Relaxed point defects in Ti4GeSi3 (P21/m)

Each is one defect in a periodic cell, named by the atoms that it adds and removes. Nearby atoms may have rearranged, and its site needn't be the most stable one. Unless it was free, the lattice is the bulk crystal's, which may come from another functional.

One interstitial Ni atom (Ge8NiSi24Ti32), relaxed in r2SCAN with the lattice free:
65
Lattice="5.0227 7.354 0.0189 0 14.708 0 -10.0001 -22.062 13.1613" pbc="T T T"
Si 3.179 11.908 0.235
Si 3.179 15.668 0.235
Si 3.185 4.603 0.301
Si 3.185 8.265 0.301
Ti 0.596 0.918 1.078
Ti 0.567 4.612 1.11
Ti 0.567 8.256 1.11
Ti 0.596 11.95 1.078
Ti 3.216 13.788 1.884
Ti 3.174 6.434 2.114
Ti 3.158 10.106 2.099
Ti 3.158 17.47 2.099
Ge 0.726 2.795 2.957
Ge 0.774 6.434 2.989
Ge 0.726 10.073 2.957
Ge 0.753 13.788 2.953
Si -0.797 -2.768 3.605
Si -0.797 0.928 3.605
Si -0.829 4.622 3.624
Si -0.829 8.246 3.624
Ni -2.25 6.434 4.144
Ti -3.195 -2.735 4.531
Ti -3.195 0.895 4.531
Ti -3.27 -6.235 4.576
Ti -3.27 4.395 4.576
Ti -0.647 -0.92 5.449
Ti -0.644 2.765 5.456
Ti -0.644 10.103 5.456
Ti -0.48 6.434 5.633
Si -3.21 6.434 6.299
Si -3.231 -4.535 6.383
Si -3.14 -0.92 6.366
Si -3.231 2.695 6.383
Si -1.778 -6.404 6.905
Si -1.739 -2.76 6.9
Si -1.739 0.92 6.9
Si -1.778 4.564 6.905
Ti -4.344 -10.109 7.74
Ti -4.344 -6.439 7.74
Ti -4.355 -2.733 7.768
Ti -4.355 0.893 7.768
Ti -1.836 -4.593 8.709
Ti -1.83 -0.92 8.704
Ti -1.836 2.753 8.709
Ti -1.846 6.434 8.675
Si -4.233 -8.274 9.574
Si -4.238 -4.598 9.576
Si -4.229 -0.92 9.598
Si -4.238 2.758 9.576
Ge -5.78 -13.798 10.185
Ge -5.764 -10.115 10.19
Ge -5.764 -6.433 10.19
Ge -5.78 -2.75 10.185
Ti -8.195 -10.129 11.036
Ti -8.195 -6.419 11.036
Ti -8.197 -17.461 11.055
Ti -8.197 -13.795 11.055
Ti -5.645 -11.973 12.044
Ti -5.644 -8.274 12.049
Ti -5.645 -4.575 12.044
Ti -5.647 -0.92 12.058
Si -8.24 -8.274 12.817
Si -8.251 -19.284 12.86
Si -8.238 -15.628 12.868
Si -8.251 -11.972 12.86
